Relaxed structures: Al2SSe2

In Al2SSe2, a fraction x of the Se atoms was replaced by Te. Every composition used one cell of 10 atoms with 4 of these sites, and the atoms and the lattice relaxed.

Al2SSe2 (started in Imm2), relaxed in SCAN+rVV10 (VASP):
{"group": "Cm", "cell": {"a": 6.689, "b": 11.343, "c": 3.81, "beta": 124.69}, "sites": [["Al", "4b", 0.4999, 0.3441, 0.9998], ["S", "2a", 0.2317, 0, 0.2318], ["Se", "4b", 0.2272, 0.3385, 0.2273]]}

Al4S2TeSe3 (P1), relaxed in PBEsol (our DFT code):
10
Lattice="-1.9387 5.7581 2.8515 -1.938 -5.7082 2.7509 3.8782 0.0495 5.6035" pbc="T T T"
S 0.024 0.063 4.3
Se -0.031 3.932 4.346
Te -0.001 -3.986 4.435
Al 0.007 -1.667 5.644
Al 0.046 1.846 5.581
Se 1.97 -1.765 7.113
Se 1.94 1.933 7.111
Al 1.894 -3.877 8.324
Al 1.933 4.007 8.409
S -0.018 0.091 9.89

Al4S2TeSe3 (P1), relaxed in SCAN+rVV10 (VASP):
10
Lattice="-1.9455 5.7767 2.8523 -1.9427 -5.7299 2.7596 3.888 0.045 5.6118" pbc="T T T"
S 0.01 0.06 4.339
Se -0.03 3.911 4.329
Te 0 -3.97 4.422
Al 0.048 1.851 5.588
Al 0.008 -1.672 5.661
Se 1.974 -1.806 7.107
Se 1.944 1.964 7.098
Al 1.896 -3.897 8.342
Al 1.936 4.012 8.426
S -0.013 0.079 9.944

Al2STeSe (Cc), relaxed in r2SCAN (our DFT code):
{"group": "Cc", "cell": {"a": 7.036, "b": 11.696, "c": 7.014, "beta": 110.9}, "sites": [["Al", "4a", 0.2392, 0.0911, 0.4995], ["Al", "4a", 0.2585, 0.3984, 0.5044], ["S", "4a", 0.1403, 0.2471, 0.6106], ["Se", "4a", 0.1299, 0.0824, 0.1264], ["Te", "4a", 0.1391, 0.4043, 0.1022]]}

Al2STeSe (Cc), relaxed in PBEsol (our DFT code):
{"group": "Cc", "cell": {"a": 6.925, "b": 11.589, "c": 6.911, "beta": 110.35}, "sites": [["Al", "4a", 0.2391, 0.0917, 0.5004], ["Al", "4a", 0.2574, 0.3978, 0.505], ["S", "4a", 0.1331, 0.2471, 0.6166], ["Se", "4a", 0.1342, 0.0874, 0.1228], ["Te", "4a", 0.1432, 0.3998, 0.0983]]}

Al2STeSe (Cc), relaxed in LDA (Quantum ESPRESSO):
{"group": "Cc", "cell": {"a": 6.808, "b": 11.481, "c": 6.797, "beta": 109.73}, "sites": [["Al", "4a", 0.2394, 0.0921, 0.5008], ["Al", "4a", 0.2564, 0.3977, 0.5051], ["S", "4a", 0.1295, 0.2471, 0.6199], ["Se", "4a", 0.1359, 0.089, 0.1211], ["Te", "4a", 0.1459, 0.3972, 0.096]]}

Al2STeSe (Cc), relaxed in SCAN+rVV10 (VASP):
{"group": "Cc", "cell": {"a": 6.95, "b": 11.639, "c": 6.934, "beta": 110.38}, "sites": [["Al", "4a", 0.239, 0.0918, 0.5011], ["Al", "4a", 0.258, 0.3981, 0.5036], ["S", "4a", 0.137, 0.2478, 0.6133], ["Se", "4a", 0.1319, 0.0839, 0.1259], ["Te", "4a", 0.1412, 0.402, 0.0992]]}

Al4S2Te3Se (P1), relaxed in PBEsol (our DFT code):
10
Lattice="-2.0139 5.8611 2.8023 -2.0174 -5.9294 2.9379 4.0322 -0.0659 5.7408" pbc="T T T"
Al -1.955 -4.148 2.909
Se -0.001 -4.028 4.407
S -0.042 -0.096 4.405
Te 0.031 4.034 4.478
Al -0.012 -1.918 5.654
Al -0.059 1.687 5.705
Te 1.984 -1.9 7.39
Te 2.018 1.712 7.374
Al 2.028 4.061 8.541
S 0.044 -0.118 10.147

Al4S2Te3Se (P1), relaxed in SCAN+rVV10 (VASP):
10
Lattice="-2.0172 5.8901 2.8173 -2.0325 -5.9563 2.94 4.0413 -0.0558 5.7516" pbc="T T T"
Al -1.961 -4.167 2.923
Se 0.001 -4.011 4.392
S -0.049 -0.088 4.448
Te 0.033 4.028 4.469
Al -0.018 -1.922 5.661
Al -0.058 1.698 5.723
Te 1.983 -1.93 7.383
Te 2.026 1.757 7.379
Al 2.027 4.092 8.565
S 0.017 -0.1 10.211
